Relaxed surfaces of Y3Ge6N11 (P4bm)

Miller indices refer to the conventional cell with roughly a = 10.4 Å, c = 5.2 Å. A slab's termination, or an adsorbate's site, needn't be the most stable one. Unless it was free, the lattice is the bulk crystal's, which may come from another functional.

A (100) slab (12 Ge, 22 N and 6 Y atoms), relaxed in r2SCAN with the first 18 atoms held:
40
Lattice="5.1066 0 0 0 10.26 0 0 0 24.787" pbc="T T F"
N 3.619 3.247 10.645
Ge 2.874 7.255 10.648
N 1.037 7.308 10.707
Ge 0.407 9.019 11.069
N 3.709 8.728 11.361
Y 0.041 1.872 11.7
N 3.619 5.947 11.711
N 1.037 4.251 12.007
Ge 2.874 4.31 11.954
N 1.037 9.381 12.78
Ge 2.874 9.44 12.833
N 3.619 0.817 13.076
Y 0.041 7.002 13.087
N 3.709 3.598 13.426
Ge 0.407 3.889 13.718
Ge 2.874 2.125 14.139
N 1.037 2.179 14.08
N 3.619 8.377 14.142
N 0.935 5.958 7.841
Ge 2.632 5.674 8.018
N 3.528 4.194 8.144
Y 0.353 7.947 8.358
N 3.53 1.139 8.462
Ge 0.133 1.179 8.809
N 3.521 7.056 8.908
Ge 2.834 2.736 9.036
N 1.026 2.639 9.388
N 0.802 9.926 9.549
Y 5.096 4.873 9.783
Y 5.096 10.003 15.004
N 0.802 4.796 15.238
N 1.026 7.769 15.399
Ge 2.834 7.866 15.751
N 3.521 1.926 15.879
Ge 0.133 6.309 15.978
N 3.53 6.269 16.325
Y 0.353 2.817 16.429
N 3.528 9.324 16.643
Ge 2.632 0.544 16.769
N 0.935 0.828 16.946

A (111) slab (36 Ge, 66 N and 18 Y atoms), relaxed in r2SCAN+rVV10 with the first 40 atoms held:
120
Lattice="11.4023 0 0 2.2679 11.1745 0 0 0 27.4674" pbc="T T F"
N 6.741 8.276 11.807
N 4.884 10.548 11.807
Y 7.44 10.742 12.135
N 6.183 3.081 12.421
N 11.084 11.034 12.421
Ge 10.521 0.497 12.648
Ge 7.147 4.625 12.648
N 1.072 3.642 12.868
Ge 12.426 5.497 12.902
N 10.617 5.913 12.868
N 5.849 5.73 13.343
Ge 5.954 7.539 13.296
Ge 4.005 9.923 13.296
N 2.211 10.18 13.343
N 3.782 1.902 13.571
Y 3.924 4.481 13.645
N 4.249 8.134 13.619
Y 12.007 8.541 13.645
N 9.452 8.916 13.571
Ge 5.591 2.155 13.903
Ge 10.059 10.638 13.903
N 10.416 1.671 14.025
N 8.277 4.288 14.025
N 6.528 0.676 14.201
N 1.961 6.263 14.201
Ge 11.714 2.927 14.382
Ge 9.766 5.311 14.382
Ge 3.224 7.296 14.904
N 6.778 8.018 14.871
N 4.639 10.635 14.871
Ge 2.93 1.178 15.031
Ge 8.572 8.225 15.031
Y 8.491 2.28 15.156
N 5.639 3.42 15.261
N 11.308 10.433 15.261
N 10.75 4.127 15.379
N 1.442 2.127 15.553
N 9.206 6.577 15.553
Y 0.031 0.025 15.661
Y 6.866 5.613 15.661
N 5.37 0.705 7.734
N 8.594 10.71 7.734
N 11.167 1.228 8.243
N 7.991 5.112 8.243
Y 7.337 1.337 8.328
Ge 1.274 2.108 8.571
Ge 9.154 6.416 8.571
N 2.359 0.745 8.913
N 8.034 7.751 8.913
Ge 4.16 0.609 9.101
N 3.842 5.671 9.078
Ge 3.27 7.334 9.133
N 1.754 8.224 9.078
Ge 8.259 9.543 9.101
N 4.621 8.438 9.349
N 6.313 3.305 9.427
Y 6.235 6.284 9.397
Y 2.831 10.447 9.397
N 11.33 11.117 9.427
N 1.413 3.514 9.668
N 10.56 6.273 9.668
N 6.685 10.125 9.747
Ge 10.105 1.392 9.75
Ge 7.941 4.039 9.75
N 9.349 2.982 10.045
Ge 2.704 4.757 10.188
Ge 12.035 7.291 10.188
Ge 5.53 9.18 10.712
N 4.546 1.35 10.766
N 9.062 9.774 10.766
Ge 5.244 2.998 10.857
Y 10.931 4.275 10.892
Ge 10.816 10.13 10.857
N 11.37 0.99 11.087
N 7.799 5.358 11.087
N 1.521 5.904 11.112
N 3.739 3.956 11.415
N 11.456 8.465 11.415
Y 2.374 1.853 11.554
Y 9.124 7.545 11.554
N 4.48 6.394 15.954
N 2.59 8.706 15.954
Y 5.181 8.895 16.283
N 3.885 1.236 16.617
N 8.819 9.149 16.617
Ge 4.858 2.78 16.803
Ge 10.526 9.795 16.803
Ge 10.262 3.728 17.122
N 10.436 1.895 17.19
N 8.5 4.263 17.19
Ge 3.669 5.708 17.473
Ge 1.756 8.048 17.473
N 3.52 3.866 17.57
N 1.937 6.244 17.602
N 11.324 8.268 17.57
Y 1.597 2.549 17.698
Y 9.651 6.645 17.698
N 1.594 0.247 17.989
N 7.394 7.101 17.989
N 6.16 2.656 18.054
N 6.206 9.733 18.066
N 10.663 11.096 18.054
Ge 3.492 0.293 18.265
Ge 7.817 8.952 18.265
N 11.232 4.521 18.428
Ge 9.564 1.223 18.712
Ge 7.668 3.542 18.712
N 4.584 5.984 19.032
N 2.209 8.889 19.032
Ge 6.337 6.154 19.092
Ge 2.725 10.573 19.092
Y 6.522 0.671 19.22
Ge 12.51 5.566 19.173
N 4.156 1.407 19.514
N 9.04 9.38 19.514
N 8.311 2.134 19.645
Y 4.717 3.605 19.609
Y 11.306 9.493 19.609
N 10.524 0.235 19.922
N 6.891 4.68 19.922

A (110) slab (24 Ge, 44 N and 12 Y atoms), relaxed in r2SCAN+rVV10 with the first 32 atoms held:
80
Lattice="5.0852 0 0 0 14.4329 0 0 0 29.7329" pbc="T T F"
N 1.021 0.921 12.725
N 1.021 6.296 12.725
Ge 2.858 0.943 12.798
Ge 2.858 6.274 12.798
N 3.603 7.951 12.948
N 3.603 13.698 12.948
Ge 0.393 10.825 12.996
N 3.666 10.825 13.338
Y 0.079 3.608 13.88
Ge 2.858 9.285 13.924
N 1.021 9.358 13.946
N 1.021 12.291 13.946
Ge 2.858 12.364 13.924
N 3.603 1.918 14.132
N 3.603 5.298 14.132
Y 0.001 0 14.866
Y 0.001 7.216 14.866
N 3.603 9.135 15.601
N 3.603 12.515 15.601
N 1.021 2.141 15.787
Ge 2.858 2.069 15.809
N 1.021 5.075 15.787
Ge 2.858 5.148 15.809
Y 0.079 10.825 15.853
N 3.666 3.608 16.394
Ge 0.393 3.608 16.737
N 3.603 0.735 16.785
N 3.603 6.482 16.785
Ge 2.858 8.159 16.935
Ge 2.858 13.49 16.935
N 1.021 8.137 17.008
N 1.021 13.512 17.008
Y 0.25 0.153 8.078
N 3.975 1.841 8.214
N 3.158 4.896 8.212
Y 4.995 4.083 8.39
N 0.961 12.383 8.633
N 3.519 10.774 9.099
Ge 2.66 12.346 9.12
N 0.848 9.247 9.231
Ge 2.587 9.181 9.153
N 3.667 13.747 9.442
Ge 2.744 5.991 9.546
N 3.433 7.733 9.494
Ge 0.238 10.903 9.543
Ge 3.04 1.149 9.596
N 1.217 1.018 9.838
N 0.904 5.924 9.767
Y 5.071 7.899 11.061
N 3.754 1.507 11.234
N 3.666 5.683 11.223
Ge 0.465 1.936 11.281
Ge 0.386 5.212 11.349
N 0.64 11.347 11.259
Y 0.156 13.534 11.471
N 0.886 3.566 11.759
N 0.886 10.782 17.974
Y 0.156 6.318 18.262
Ge 0.386 12.428 18.384
N 0.64 4.13 18.474
N 3.754 8.723 18.499
Ge 0.465 9.152 18.452
N 3.666 12.899 18.51
Y 5.071 0.682 18.672
N 1.217 8.235 19.895
N 0.904 13.141 19.966
Ge 3.04 8.365 20.137
N 3.433 0.517 20.239
Ge 0.238 3.687 20.189
Ge 2.744 13.207 20.187
N 3.667 6.531 20.291
N 0.848 2.031 20.502
Ge 2.587 1.964 20.58
N 3.519 3.558 20.633
Ge 2.66 5.13 20.612
N 0.961 5.166 21.1
Y 4.995 11.299 21.343
N 3.975 9.058 21.519
N 3.158 12.112 21.521
Y 0.25 7.37 21.655

A (111) slab (36 Ge, 66 N and 18 Y atoms), relaxed in r2SCAN+rVV10 with the first 40 atoms held:
120
Lattice="11.4023 0 0 2.2679 11.1745 0 0 0 27.4847" pbc="T T F"
N 3.915 1.227 11.807
N 8.816 9.18 11.807
Ge 4.879 2.771 12.034
Ge 10.521 9.818 12.034
N 10.206 1.788 12.254
Ge 10.158 3.643 12.288
N 8.349 4.059 12.254
N 3.581 3.876 12.729
Ge 3.686 5.685 12.682
Ge 1.737 8.069 12.682
N 11.346 8.326 12.729
N 1.514 0.049 12.957
Y 1.656 2.627 13.031
N 1.981 6.28 13.005
Y 9.739 6.687 13.031
N 7.184 7.062 12.957
Ge 3.323 0.301 13.289
Ge 7.791 8.784 13.289
N 6.009 2.434 13.411
N 10.416 10.992 13.411
N 11.095 4.409 13.587
N 6.528 9.997 13.587
Ge 9.446 1.073 13.768
Ge 7.498 3.457 13.768
Ge 12.358 5.442 14.29
N 4.511 6.165 14.257
N 2.371 8.782 14.257
Ge 6.304 6.371 14.417
Ge 2.93 10.498 14.417
Y 6.223 0.427 14.542
N 3.371 1.566 14.647
N 9.04 8.579 14.647
N 8.482 2.274 14.765
N 10.576 0.273 14.939
N 6.938 4.723 14.939
Y 4.598 3.759 15.047
Y 11.433 9.346 15.047
N 2.205 4.569 15.35
N 11.751 6.84 15.35
Y 2.904 7.034 15.678
N 5.718 3.213 7.631
N 11.121 10.551 7.631
Ge 10.339 0.246 7.984
Ge 6.864 4.496 7.984
N 5.743 5.892 8.097
N 2.349 10.044 8.097
N 1.488 3.767 8.452
Ge 12.347 5.433 8.532
N 10.823 6.296 8.452
Ge 5.996 7.591 8.578
Ge 4.064 9.954 8.578
Y 3.875 4.272 8.734
N 2.299 6.54 8.714
Y 11.792 8.535 8.734
N 3.786 1.946 8.898
N 9.495 8.91 8.898
N 10.49 1.616 9.105
Ge 5.59 2.079 9.099
N 8.238 4.372 9.105
N 4.39 8.249 9.076
Ge 9.985 10.652 9.099
N 6.921 0.997 9.585
Ge 11.769 2.873 9.583
Ge 9.724 5.375 9.583
Ge 3.195 7.272 10.072
N 6.831 7.946 10.131
N 4.578 10.702 10.131
Ge 2.911 1.241 10.278
Ge 8.63 8.194 10.278
Y 8.535 2.317 10.373
N 5.646 3.463 10.493
N 10.628 4.028 10.507
N 11.352 10.431 10.493
N 1.363 2.072 10.847
N 9.137 6.511 10.847
Y 11.408 0.038 11.008
Y 6.873 5.585 11.008
N 4.439 6.407 11.159
N 2.594 8.663 11.159
Y 5.142 8.863 11.486
N 6.538 7.32 15.975
N 3.907 10.539 15.975
Ge 2.634 0.887 16.18
Ge 8.228 7.992 16.18
Ge 7.881 1.782 16.474
N 6.109 2.29 16.517
N 10.294 11.118 16.517
N 1.355 2.035 16.873
Ge 1.424 3.857 16.854
Ge 10.898 6.216 16.854
N 9.099 6.51 16.873
Y 10.74 0.882 17.146
Y 7.568 4.762 17.146
N 11.166 4.468 17.27
N 5.248 5.207 17.401
N 12.981 9.695 17.401
N 3.845 0.601 17.459
N 3.921 7.865 17.455
N 8.189 9.236 17.459
Ge 5.554 7.084 17.595
Ge 3.48 9.621 17.595
N 8.9 2.615 17.656
Ge 5.284 1.585 18.064
Ge 9.439 10.451 18.064
Ge 4.115 4.311 18.448
N 2.344 4.487 18.384
N 11.699 6.992 18.384
Ge 11.878 8.762 18.448
Ge 10.008 3.521 18.712
Y 6.495 9.969 18.751
N 6.716 7.49 18.916
N 4.109 10.679 18.916
N 6.057 0.291 19.073
Y 2.076 1.777 19.088
Y 8.989 7.269 19.088
N 4.387 2.741 19.177
N 10.394 9.342 19.177
N 11.465 2.722 19.436
N 9.515 5.108 19.436
Y 11.943 5.103 19.557

A (100) slab (24 Ge, 44 N and 12 Y atoms), relaxed in r2SCAN+rVV10 with the first 44 atoms held:
80
Lattice="5.0852 0 0 0 10.2056 0 0 0 34.9391" pbc="T T F"
Ge 2.858 0.796 11.945
N 1.021 0.863 11.981
Ge 2.858 5.899 12.789
N 1.021 5.966 12.753
N 3.603 4.266 13.042
Y 0.079 8.352 13.064
N 3.666 1.471 13.447
Ge 0.393 1.229 13.689
N 1.021 2.937 14.055
Ge 2.858 2.973 14.122
N 3.603 6.978 14.081
N 0.759 0 14.918
Y 0.001 5.103 14.918
Ge 2.858 7.232 15.714
N 3.603 3.227 15.755
N 1.021 7.268 15.781
Ge 0.393 8.977 16.147
N 3.666 8.735 16.389
Y 0.079 1.854 16.772
N 3.603 5.94 16.794
Ge 2.858 4.307 17.048
N 1.021 4.24 17.083
N 1.021 9.342 17.856
Ge 2.858 9.409 17.891
N 3.603 0.837 18.145
Y 0.079 6.957 18.167
N 3.666 3.632 18.55
Ge 0.393 3.874 18.792
Ge 2.858 2.129 19.225
N 1.021 2.165 19.158
N 3.603 8.33 19.184
Y 0.001 0 20.021
N 0.759 5.103 20.021
Ge 2.858 8.076 20.817
N 3.603 1.876 20.858
N 1.021 8.04 20.884
Ge 0.393 6.332 21.25
N 3.666 6.574 21.492
Y 0.079 3.249 21.875
N 3.603 9.369 21.897
Ge 2.858 0.796 22.15
N 1.021 0.863 22.186
Ge 2.858 5.899 22.994
N 1.021 5.966 22.958
N 0.886 9.433 7.821
Ge 2.592 9.662 8.009
N 3.468 0.924 8.281
Y 0.377 7.406 8.303
N 3.478 3.983 8.42
Ge 0.091 3.931 8.807
N 3.45 8.2 8.791
Ge 2.796 2.424 9.107
N 0.984 2.486 9.42
N 0.818 5.432 9.5
Y 0 0.277 9.795
N 1.01 8.033 10.636
Ge 2.865 8.066 10.553
N 3.566 2.01 10.749
Ge 0.401 6.307 11.022
N 3.68 6.592 11.297
N 3.612 9.382 11.6
Y 0.125 3.195 11.722
Y 0.125 8.297 23.217
N 3.612 4.279 23.339
N 3.68 1.489 23.642
Ge 0.401 1.204 23.917
N 3.566 7.113 24.19
N 1.01 2.93 24.303
Ge 2.865 2.963 24.386
Y 0 5.379 25.144
N 0.818 0.329 25.439
N 0.984 7.589 25.519
Ge 2.796 7.527 25.832
N 3.45 3.097 26.148
Ge 0.091 9.034 26.132
N 3.478 9.085 26.519
Y 0.377 2.303 26.636
N 3.468 6.027 26.658
Ge 2.592 4.559 26.93
N 0.886 4.33 27.118

A (100) slab (36 Ge, 66 N and 18 Y atoms), relaxed in r2SCAN+rVV10 with the first 48 atoms held:
120
Lattice="5.0852 0 0 0 10.2056 0 0 0 45.1447" pbc="T T F"
Y 0.079 1.854 16.772
N 3.603 5.94 16.794
Ge 2.858 4.307 17.048
N 1.021 4.24 17.083
N 1.021 9.342 17.856
Ge 2.858 9.409 17.891
N 3.603 0.837 18.145
Y 0.079 6.957 18.167
N 3.666 3.632 18.55
Ge 0.393 3.874 18.792
Ge 2.858 2.129 19.225
N 1.021 2.165 19.158
N 3.603 8.33 19.184
Y 0.001 0 20.021
N 0.759 5.103 20.021
Ge 2.858 8.076 20.817
N 3.603 1.876 20.858
N 1.021 8.04 20.884
Ge 0.393 6.332 21.25
N 3.666 6.574 21.492
Y 0.079 3.249 21.875
N 3.603 9.369 21.897
Ge 2.858 0.796 22.15
N 1.021 0.863 22.186
Ge 2.858 5.899 22.994
N 1.021 5.966 22.958
N 3.603 4.266 23.248
Y 0.079 8.352 23.27
N 3.666 1.471 23.653
Ge 0.393 1.229 23.895
N 1.021 2.937 24.261
Ge 2.858 2.973 24.328
N 3.603 6.978 24.287
N 0.759 0 25.124
Y 0.001 5.103 25.124
Ge 2.858 7.232 25.92
N 3.603 3.227 25.961
N 1.021 7.268 25.987
Ge 0.393 8.977 26.353
N 3.666 8.735 26.595
Y 0.079 1.854 26.978
N 3.603 5.94 26.999
N 1.021 4.24 27.289
Ge 2.858 4.307 27.253
N 1.021 9.342 28.061
Ge 2.858 9.409 28.097
N 3.603 0.837 28.351
Y 0.079 6.957 28.372
N 0.835 9.639 7.78
Ge 2.555 9.777 7.976
Y 0.343 7.565 8.093
N 3.413 1.014 8.383
N 3.433 4.03 8.422
N 3.363 8.216 8.604
Ge 0.049 4.001 8.771
N 0.786 5.594 9.15
Ge 2.755 2.53 9.195
N 0.945 2.624 9.537
Y 0.013 0.401 9.792
Ge 2.852 8.084 10.392
N 1.005 8.054 10.502
N 3.514 2.135 10.838
Ge 0.443 6.293 10.775
N 3.742 6.666 11.222
N 3.587 9.451 11.384
Ge 2.842 0.831 11.932
Y 0.164 3.257 11.854
N 1.003 0.68 12.097
N 1.047 5.737 12.432
Ge 2.879 5.873 12.686
Y 5.04 8.342 12.74
N 3.637 4.294 13.13
N 3.659 1.383 13.503
Ge 0.401 1.179 13.773
N 1.037 2.922 14.046
N 3.542 7.035 13.971
Ge 2.871 2.942 14.14
Y 5.075 5.094 14.95
N 0.813 0.254 15.219
Ge 2.868 7.237 15.67
N 1.026 7.279 15.718
N 3.617 3.242 15.753
Ge 0.404 8.986 16.136
N 3.675 8.724 16.373
N 3.675 3.621 28.772
Ge 0.404 3.884 29.008
N 1.026 2.176 29.427
N 3.617 8.345 29.392
Ge 2.868 2.134 29.475
N 0.813 5.357 29.925
Y 5.075 10.197 30.195
Ge 2.871 8.045 31.005
N 1.037 8.025 31.099
N 3.542 1.932 31.174
Ge 0.401 6.281 31.372
N 3.659 6.486 31.642
N 3.637 9.397 32.014
Y 5.04 3.239 32.405
Ge 2.879 0.77 32.459
N 1.047 0.634 32.712
N 1.003 5.783 33.048
Ge 2.842 5.933 33.212
Y 0.164 8.36 33.29
N 3.587 4.348 33.76
N 3.742 1.563 33.923
N 3.514 7.238 34.306
Ge 0.443 1.191 34.369
N 1.005 2.952 34.643
Ge 2.852 2.981 34.753
Y 0.013 5.504 35.352
N 0.945 7.727 35.608
Ge 2.755 7.632 35.95
N 0.786 0.491 35.995
Ge 0.049 9.104 36.373
N 3.363 3.113 36.541
N 3.433 9.133 36.723
N 3.413 6.117 36.762
Y 0.343 2.462 37.051
Ge 2.555 4.674 37.169
N 0.835 4.536 37.365

A (110) slab (48 Ge, 88 N and 24 Y atoms), relaxed in r2SCAN+rVV10 with the first 64 atoms held:
160
Lattice="5.0852 0 0 0 28.8658 0 0 0 29.7808" pbc="T T F"
N 3.666 1.528 13.176
Ge 0.393 1.87 13.176
N 0.759 3.608 13.176
Ge 0.393 5.346 13.176
N 3.666 5.688 13.176
Y 0.079 8.203 13.176
N 0.759 10.825 13.176
Y 0.079 13.447 13.176
N 3.666 15.961 13.176
Ge 0.393 16.303 13.176
N 0.759 18.041 13.176
Ge 0.393 19.779 13.176
N 3.666 20.121 13.176
Y 0.079 22.636 13.176
N 0.759 25.258 13.176
Y 0.079 27.88 13.176
N 1.021 0.921 14.643
N 1.021 6.296 14.643
N 1.021 15.354 14.643
N 1.021 20.728 14.643
Ge 2.858 0.943 14.716
Ge 2.858 6.274 14.716
Ge 2.858 15.376 14.716
Ge 2.858 20.707 14.716
N 3.603 7.951 14.866
Ge 0.393 10.825 14.914
N 3.603 13.698 14.866
N 3.603 22.384 14.866
Ge 0.393 25.258 14.914
N 3.603 28.131 14.866
N 3.666 10.825 15.257
N 3.666 25.258 15.257
Y 0.079 3.608 15.798
Ge 2.858 9.285 15.842
Ge 2.858 12.364 15.842
Y 0.079 18.041 15.798
Ge 2.858 23.718 15.842
Ge 2.858 26.797 15.842
N 1.021 9.358 15.864
N 1.021 12.291 15.864
N 1.021 23.791 15.864
N 1.021 26.724 15.864
N 3.603 1.918 16.05
N 3.603 5.298 16.05
N 3.603 16.351 16.05
N 3.603 19.731 16.05
Y 0.001 0 16.785
Y 0.001 7.216 16.785
Y 0.001 14.433 16.785
Y 0.001 21.649 16.785
N 3.603 9.135 17.519
N 3.603 12.515 17.519
N 3.603 23.567 17.519
N 3.603 26.948 17.519
N 1.021 2.141 17.705
Ge 2.858 2.069 17.727
N 1.021 5.075 17.705
Ge 2.858 5.148 17.727
Ge 2.858 16.502 17.727
N 1.021 16.574 17.705
N 1.021 19.508 17.705
Ge 2.858 19.581 17.727
Y 0.079 10.825 17.771
Y 0.079 25.258 17.771
Ge 0.522 3.608 7.318
N 3.697 3.608 7.824
N 3.375 18.041 8.125
N 4.379 8.693 8.259
N 4.379 27.39 8.259
Ge 2.926 2.102 8.573
Ge 2.926 5.114 8.573
Y 4.911 11.14 8.552
Y 4.911 24.942 8.552
N 1.094 2.178 8.715
N 1.094 5.038 8.715
N 3.42 9.363 8.662
N 3.657 12.831 8.713
N 0.832 16.212 8.683
N 0.832 19.87 8.683
N 3.657 23.251 8.713
N 3.42 26.72 8.662
Ge 2.501 16.601 8.769
Ge 2.501 19.481 8.769
Y 0.174 0.243 9.714
Y 0.174 6.973 9.714
Y 0.005 14.43 9.758
Y 4.95 18.041 9.764
Y 0.005 21.652 9.758
N 3.532 16.138 10.2
N 3.532 19.945 10.2
N 3.691 2.013 10.29
N 3.691 5.203 10.29
N 1.06 12.177 10.348
Ge 2.893 12.413 10.334
Ge 2.893 23.669 10.334
N 1.06 23.905 10.348
Y 0.34 3.608 10.454
Ge 2.802 9.198 10.553
Ge 2.802 26.884 10.553
N 1.006 9.172 10.707
N 1.006 26.91 10.707
N 3.736 10.774 10.79
N 3.736 25.309 10.79
N 3.671 7.848 11.355
Ge 0.423 10.783 11.412
Ge 0.423 25.299 11.412
N 3.671 28.235 11.355
Ge 2.904 1.033 11.608
Ge 2.904 6.184 11.608
N 3.563 13.58 11.56
N 3.563 22.502 11.56
N 1.078 0.995 11.718
N 1.078 6.221 11.718
Ge 2.837 15.285 11.678
Ge 2.837 20.798 11.678
N 1.017 15.2 11.801
N 1.017 20.882 11.801
N 3.677 18.041 18.221
N 3.603 3.608 18.365
N 3.644 0.715 18.577
N 3.644 6.501 18.577
Ge 0.364 3.608 18.655
Ge 0.386 18.041 18.692
N 1.007 13.453 18.835
N 3.566 15.191 18.798
N 3.566 20.891 18.798
N 1.007 22.629 18.835
N 1.06 8.113 18.921
Ge 2.887 8.156 18.868
Ge 2.855 13.463 18.903
Ge 2.855 22.62 18.903
Ge 2.887 27.926 18.868
N 1.06 27.969 18.921
N 0.651 10.769 20.032
N 0.651 25.313 20.032
Y 0.366 15.554 20.142
Y 0.366 20.528 20.142
Y 0.199 1.077 20.181
Y 0.199 6.139 20.181
Ge 0.383 12.558 20.414
N 0.579 18.041 20.45
Ge 0.383 23.524 20.414
N 0.321 3.608 20.484
Ge 0.486 9.032 20.496
N 3.651 12.965 20.513
N 3.651 23.117 20.513
Ge 0.486 27.05 20.496
N 3.797 8.32 20.563
N 3.797 27.762 20.563
Ge 3.588 3.608 21.145
N 3.395 1.757 21.492
N 3.395 5.46 21.492
N 1.116 13.795 21.576
N 1.116 22.287 21.576
Ge 2.828 0.015 21.7
Ge 2.828 7.202 21.7
N 1.119 7.694 21.711
N 1.119 28.388 21.711
Ge 2.834 13.479 22.141
Ge 2.834 22.603 22.141

A (211) slab (48 Ge, 88 N and 24 Y atoms), relaxed in r2SCAN+rVV10 with the first 80 atoms held:
160
Lattice="11.4023 0 0 -4.5357 13.6754 0 0 0 30.5745" pbc="T T F"
Ge 0.956 9.09 11.947
Ge 5.523 12.579 11.885
Y 2.299 0.737 12.094
N -2.325 11.881 12.073
N 5.639 4.795 12.231
Ge 0.312 3.792 12.32
Ge -0.531 11.732 12.289
N 0.103 13.461 12.285
N 8.349 6.666 12.372
N 11.308 0.058 12.629
N -0.307 8.026 12.6
N 3.581 7.025 12.735
Ge 5.591 3.038 12.827
Ge -1.244 6.526 12.765
N 3.782 2.631 12.921
N 6.938 9.387 12.869
Y 8.491 4.232 13.227
N 2.205 9.698 13.178
N 10.416 2.951 13.319
N 4.916 11.569 13.319
N 1.442 4.531 13.53
Ge 4.879 5.937 13.457
Ge 7.498 7.8 13.543
Y 7.471 11.484 13.691
Ge 10.521 1.213 13.824
Y 4.598 9.09 13.793
Y 1.656 6.788 13.997
N -0.287 11.292 14.052
Ge 2.93 3.666 14.181
N 8.816 0.744 14.312
N 6.528 2.703 14.299
N 6.009 7.055 14.329
N -1.196 5.734 14.443
Y 5.172 0.364 14.461
Ge 1.418 10.754 14.462
Ge 4.036 12.617 14.549
N -1.919 13.66 14.504
N 2.243 12.387 14.671
N 3.915 5.096 14.771
N 8.482 8.224 15.031
Ge 7.791 1.933 15.282
Ge -1.312 12.12 15.344
N -0.057 1.235 15.47
Y 0.031 3.767 15.491
N 3.371 7.825 15.628
Ge 1.737 1.087 15.685
N 2.371 2.815 15.681
Ge -1.956 6.822 15.717
N 6.082 9.696 15.769
N 9.04 3.087 16.026
N -2.575 11.056 15.997
N 1.313 10.054 16.131
Ge 3.323 6.068 16.224
Ge 7.891 9.556 16.162
N 1.514 5.661 16.318
N 4.671 12.417 16.266
Y 6.223 7.262 16.624
N -0.062 12.728 16.575
N 7.184 0.923 16.716
N 8.148 5.98 16.715
N -0.826 7.561 16.927
Ge 2.611 8.966 16.854
Ge 5.23 10.83 16.94
Y 9.739 0.838 17.088
Ge 8.253 4.243 17.221
Y 2.33 12.119 17.189
N 1.981 0.647 17.449
Y -0.612 9.817 17.394
Ge 0.663 6.695 17.578
N 6.548 3.774 17.709
N 4.26 5.733 17.695
N 3.741 10.084 17.725
N 7.938 8.764 17.84
Ge 3.686 0.108 17.859
Ge 6.304 1.972 17.945
N 0.349 3.014 17.9
Y 2.904 3.394 17.858
N 4.511 1.741 18.068
N 1.647 8.126 18.168
N 6.215 11.253 18.428
N 2.074 7.118 7.744
N 1.122 1.795 8.093
N -1.615 12.569 8.334
Ge 1.117 3.553 8.398
N -0.096 9.182 8.466
N 2.723 4.291 8.649
Ge 3.101 6.025 8.66
Ge 2.304 0.677 8.919
N -0.562 3.806 8.92
Ge 1.289 8.212 8.862
Y -2.24 8.451 8.922
Y 0.154 11.286 8.958
N -2.116 11.527 9.007
N 8.527 1.576 9.297
N 9.042 6.385 9.27
N 1.533 13.152 9.515
Ge 7.747 0.028 9.689
Y -0.409 1.692 9.925
Ge -1.491 4.99 9.944
N 4.322 6.283 9.945
N 3.627 1.415 10.009
N 7.259 8.505 9.95
N 1.094 0.053 10.13
Ge 7.58 2.7 10.303
Y 7.095 6.294 10.49
N 2.058 8.467 10.527
Ge -3.24 11.994 10.481
Ge 5.112 0.598 10.698
Y 3.416 3.64 10.767
N 8.365 4.155 10.82
N 6.535 11.359 10.916
N 4.056 12.794 10.891
Ge 3.716 7.668 11.028
Ge 6.385 9.52 11.11
N 6.122 2.118 11.206
N 1.272 2.762 11.179
N 0.5 10.716 11.166
N 4.561 9.28 11.257
Y 3.002 10.888 11.374
N -0.651 5.207 11.599
Ge 0.904 1.464 18.707
Ge 5.551 4.897 18.733
N 9.168 4.087 18.881
Y -2.23 7.027 18.94
Ge -0.387 4.137 19.086
N 1.241 10.984 19.071
N 10.657 0.773 19.173
N 0.093 5.893 19.171
Ge 7.141 9.823 19.211
N 6.591 6.304 19.303
N -0.686 8.948 19.418
N 7.142 1.702 19.633
Ge 1.114 9.179 19.593
N 3.952 12.668 19.569
N -1.06 13.044 19.555
N 2.165 2.305 19.711
Ge 5.934 12.647 19.805
Y 3.911 10.399 19.892
N 4.555 3.914 19.979
N 5.695 9.044 20.152
Ge 2.628 13.661 20.212
Y 9.189 2.386 20.287
Ge 5.494 7.331 20.25
Ge 0.228 11.872 20.366
Y 4.19 1.479 20.539
N -3.119 10.33 20.487
N -0.323 3.528 20.947
N 2.396 9.064 20.89
Ge -1.594 9.383 20.976
Ge 3.606 4.917 21.096
N 1.167 13.307 21.103
Y -2.53 12.415 21.198
N 4.102 6.677 21.278
Ge 1.439 2.756 21.362
N -1.565 7.513 21.363
Y -0.025 5.896 21.457
N -0.776 10.981 21.624
Ge 2.462 7.532 21.759
N 2.146 1.137 21.942
N 2.101 4.457 21.871
